Relaxed structures: VF2Cl2

In VF2Cl2 at 4.5 GPa, every V atom was replaced by Ti, Nb or Sn. Each began in the structure of VF2Cl2, and the atoms and the lattice relaxed at 4.5 GPa within its symmetry.

VF2Cl2 (P2/c), at 4.5 GPa, spin-polarized, relaxed in optPBE-vdW (VASP):
{"group": "P2/c", "cell": {"a": 4.73, "b": 7.297, "c": 4.792, "beta": 95.43}, "sites": [["Cl", "4g", 0.2602, 0.3407, 0.4862], ["F", "4g", 0.2236, 0.0734, 0.9695], ["V", "2e", 0, 0.1442, 0.25]]}

VF2Cl2 (P2/c), at 4.5 GPa, spin-polarized, relaxed in r2SCAN+rVV10 (our DFT code):
{"group": "P2/c", "cell": {"a": 4.633, "b": 7.224, "c": 4.719, "beta": 94.91}, "sites": [["Cl", "4g", 0.2575, 0.3405, 0.4903], ["F", "4g", 0.2228, 0.0701, 0.9583], ["V", "2e", 0, 0.1417, 0.25]]}

VF2Cl2 (P2/c), at 4.5 GPa, spin-polarized, relaxed in HSE06+D3(BJ) (our DFT code):
{"group": "P2/c", "cell": {"a": 4.677, "b": 7.2, "c": 4.726, "beta": 95.95}, "sites": [["Cl", "4g", 0.2574, 0.3397, 0.4883], ["F", "4g", 0.2191, 0.0708, 0.9628], ["V", "2e", 0, 0.1417, 0.25]]}

TiF2Cl2 (P2/c), at 4.5 GPa, relaxed in r2SCAN+D3(BJ) (our DFT code):
{"group": "P2/c", "cell": {"a": 4.779, "b": 7.293, "c": 4.765, "beta": 95.03}, "sites": [["Cl", "4g", 0.2651, 0.3397, 0.4874], ["F", "4g", 0.2198, 0.0725, 0.9628], ["Ti", "2e", 0, 0.1449, 0.25]]}

TiF2Cl2 (P2/c), at 4.5 GPa, relaxed in rVV10 (our DFT code):
{"group": "P2/c", "cell": {"a": 4.767, "b": 7.329, "c": 4.804, "beta": 94.88}, "sites": [["Cl", "4g", 0.2661, 0.342, 0.4893], ["F", "4g", 0.2244, 0.0739, 0.9629], ["Ti", "2e", 0, 0.1466, 0.25]]}

TiF2Cl2 (P2/c), at 4.5 GPa, relaxed in optPBE-vdW (VASP):
{"group": "P2/c", "cell": {"a": 4.817, "b": 7.366, "c": 4.835, "beta": 95.24}, "sites": [["Cl", "4g", 0.2645, 0.3402, 0.487], ["F", "4g", 0.2218, 0.0739, 0.9647], ["Ti", "2e", 0, 0.1459, 0.25]]}

TiF2Cl2 (P2/c), at 4.5 GPa, relaxed in r2SCAN+rVV10 (our DFT code):
{"group": "P2/c", "cell": {"a": 4.752, "b": 7.295, "c": 4.755, "beta": 94.72}, "sites": [["Cl", "4g", 0.2646, 0.3399, 0.4885], ["F", "4g", 0.2214, 0.0721, 0.9617], ["Ti", "2e", 0, 0.1449, 0.25]]}

TiF2Cl2 (P2/c), at 4.5 GPa, relaxed in HSE06+D3(BJ) (our DFT code):
{"group": "P2/c", "cell": {"a": 4.781, "b": 7.253, "c": 4.767, "beta": 95.69}, "sites": [["Cl", "4g", 0.2654, 0.34, 0.4861], ["F", "4g", 0.2179, 0.073, 0.9659], ["Ti", "2e", 0, 0.1453, 0.25]]}

NbF2Cl2 (P2/c), at 4.5 GPa, relaxed in r2SCAN+D3(BJ) (our DFT code):
{"group": "P2/c", "cell": {"a": 4.447, "b": 7.774, "c": 4.958, "beta": 91.13}, "sites": [["Cl", "4g", 0.258, 0.3451, 0.5015], ["F", "4g", 0.2295, 0.0669, 0.9385], ["Nb", "2e", 0, 0.1511, 0.25]]}

NbF2Cl2 (P2/c), at 4.5 GPa, relaxed in rVV10 (our DFT code):
{"group": "P2/c", "cell": {"a": 4.455, "b": 7.805, "c": 5.0, "beta": 91.25}, "sites": [["Cl", "4g", 0.2589, 0.3475, 0.5028], ["F", "4g", 0.2334, 0.0683, 0.9378], ["Nb", "2e", 0, 0.1522, 0.25]]}

NbF2Cl2 (P2/c), at 4.5 GPa, relaxed in optPBE-vdW (VASP):
{"group": "P2/c", "cell": {"a": 4.55, "b": 7.817, "c": 5.005, "beta": 91.96}, "sites": [["Cl", "4g", 0.2586, 0.3459, 0.4997], ["F", "4g", 0.2293, 0.0686, 0.9435], ["Nb", "2e", 0, 0.1519, 0.25]]}

NbF2Cl2 (P2/c), at 4.5 GPa, relaxed in HSE06+D3(BJ) (our DFT code):
{"group": "P2/c", "cell": {"a": 4.459, "b": 7.726, "c": 4.954, "beta": 91.35}, "sites": [["Cl", "4g", 0.2583, 0.345, 0.5008], ["F", "4g", 0.2269, 0.0682, 0.9419], ["Nb", "2e", 0, 0.1512, 0.25]]}

SnF2Cl2 (P2/c), at 4.5 GPa, relaxed in r2SCAN+D3(BJ) (our DFT code):
{"group": "P2/c", "cell": {"a": 4.833, "b": 7.416, "c": 4.963, "beta": 92.9}, "sites": [["Cl", "4g", 0.2772, 0.3447, 0.4983], ["F", "4g", 0.2215, 0.0642, 0.9353], ["Sn", "2e", 0, 0.1522, 0.25]]}

SnF2Cl2 (P2/c), at 4.5 GPa, relaxed in rVV10 (our DFT code):
{"group": "P2/c", "cell": {"a": 4.793, "b": 7.466, "c": 5.023, "beta": 92.15}, "sites": [["Cl", "4g", 0.279, 0.3483, 0.5025], ["F", "4g", 0.2295, 0.0653, 0.9321], ["Sn", "2e", 0, 0.1549, 0.25]]}

SnF2Cl2 (P2/c), at 4.5 GPa, relaxed in optPBE-vdW (VASP):
{"group": "P2/c", "cell": {"a": 4.859, "b": 7.493, "c": 5.046, "beta": 92.8}, "sites": [["Cl", "4g", 0.2777, 0.3463, 0.4993], ["F", "4g", 0.2256, 0.0654, 0.9344], ["Sn", "2e", 0, 0.154, 0.25]]}

SnF2Cl2 (P2/c), at 4.5 GPa, relaxed in r2SCAN+rVV10 (our DFT code):
{"group": "P2/c", "cell": {"a": 4.783, "b": 7.425, "c": 4.95, "beta": 92.32}, "sites": [["Cl", "4g", 0.2765, 0.3449, 0.5], ["F", "4g", 0.2243, 0.0634, 0.9333], ["Sn", "2e", 0, 0.1523, 0.25]]}

SnF2Cl2 (P2/c), at 4.5 GPa, relaxed in HSE06+D3(BJ) (our DFT code):
{"group": "P2/c", "cell": {"a": 4.853, "b": 7.372, "c": 4.959, "beta": 93.38}, "sites": [["Cl", "4g", 0.2783, 0.3451, 0.4972], ["F", "4g", 0.2188, 0.0649, 0.9377], ["Sn", "2e", 0, 0.1531, 0.25]]}
